Relaxed structures: Cd2PtSn

A uniaxial stress strained Cd2PtSn along [001]. Positive strain is tensile. Indices refer to the conventional cell of the ordered crystal (Cmc21). The atoms and the rest of the lattice relaxed, so that the only stress is the imposed one.

Cd2PtSn (Cmc21), relaxed in r2SCAN (VASP):
{"group": "Cmc2_1", "cell": {"a": 3.997, "b": 9.811, "c": 8.58}, "sites": [["Cd", "4a", 0, 0.0589, 0.9939], ["Cd", "4a", 0, 0.3766, 0.7937], ["Pt", "4a", 0, 0.228, 0.4963], ["Sn", "4a", 0, 0.3417, 0.1966]]}

Cd2PtSn (Cmc21), relaxed in PBEsol (GPAW):
{"group": "Cmc2_1", "cell": {"a": 3.857, "b": 9.803, "c": 8.566}, "sites": [["Cd", "4a", 0, 0.0549, 0.9959], ["Cd", "4a", 0, 0.3769, 0.7925], ["Pt", "4a", 0, 0.2321, 0.4949], ["Sn", "4a", 0, 0.3448, 0.1973]]}

Cd2PtSn (Cmc21), -0.5% uniaxial strain along [001], relaxed in r2SCAN (VASP):
{"group": "Cmc2_1", "cell": {"a": 4.014, "b": 9.81, "c": 8.537}, "sites": [["Cd", "4a", 0, 0.0591, 0.9939], ["Cd", "4a", 0, 0.3763, 0.7938], ["Pt", "4a", 0, 0.2278, 0.4964], ["Sn", "4a", 0, 0.342, 0.1965]]}

Cd2PtSn (Cmc21), -0.5% uniaxial strain along [001], relaxed in PBEsol (GPAW):
{"group": "Cmc2_1", "cell": {"a": 3.877, "b": 9.793, "c": 8.524}, "sites": [["Cd", "4a", 0, 0.0554, 0.9958], ["Cd", "4a", 0, 0.3765, 0.7926], ["Pt", "4a", 0, 0.2317, 0.4951], ["Sn", "4a", 0, 0.345, 0.1971]]}

Cd2PtSn (Cmc21), +0.5% uniaxial strain along [001], relaxed in r2SCAN (VASP):
{"group": "Cmc2_1", "cell": {"a": 3.981, "b": 9.813, "c": 8.623}, "sites": [["Cd", "4a", 0, 0.0586, 0.9939], ["Cd", "4a", 0, 0.3768, 0.7937], ["Pt", "4a", 0, 0.2283, 0.4962], ["Sn", "4a", 0, 0.3414, 0.1967]]}

Cd2PtSn (Cmc21), +0.5% uniaxial strain along [001], relaxed in PBEsol (GPAW):
{"group": "Cmc2_1", "cell": {"a": 3.837, "b": 9.812, "c": 8.61}, "sites": [["Cd", "4a", 0, 0.0544, 0.996], ["Cd", "4a", 0, 0.3772, 0.7923], ["Pt", "4a", 0, 0.2324, 0.4948], ["Sn", "4a", 0, 0.3447, 0.1975]]}

Cd2PtSn (Cmc21), +1% uniaxial strain along [001], relaxed in r2SCAN (VASP):
{"group": "Cmc2_1", "cell": {"a": 3.964, "b": 9.817, "c": 8.666}, "sites": [["Cd", "4a", 0, 0.0584, 0.994], ["Cd", "4a", 0, 0.3771, 0.7937], ["Pt", "4a", 0, 0.2284, 0.4961], ["Sn", "4a", 0, 0.3413, 0.1968]]}

Cd2PtSn (Cmc21), +1% uniaxial strain along [001], relaxed in PBEsol (GPAW):
{"group": "Cmc2_1", "cell": {"a": 3.818, "b": 9.82, "c": 8.653}, "sites": [["Cd", "4a", 0, 0.0539, 0.9961], ["Cd", "4a", 0, 0.3775, 0.7922], ["Pt", "4a", 0, 0.2327, 0.4946], ["Sn", "4a", 0, 0.3446, 0.1976]]}

Cd2PtSn (Cmc21), +1% uniaxial strain along [001], other dimensions held, relaxed in r2SCAN (VASP):
{"group": "Cmc2_1", "cell": {"a": 3.997, "b": 9.811, "c": 8.666}, "sites": [["Cd", "4a", 0, 0.059, 0.9936], ["Cd", "4a", 0, 0.3765, 0.7944], ["Pt", "4a", 0, 0.2281, 0.4964], ["Sn", "4a", 0, 0.3408, 0.1963]]}

Cd2PtSn (Cmc21), +1% uniaxial strain along [001], other dimensions held, relaxed in PBEsol (GPAW):
{"group": "Cmc2_1", "cell": {"a": 3.856, "b": 9.804, "c": 8.653}, "sites": [["Cd", "4a", 0, 0.055, 0.9956], ["Cd", "4a", 0, 0.3769, 0.793], ["Pt", "4a", 0, 0.2319, 0.4949], ["Sn", "4a", 0, 0.3441, 0.1971]]}
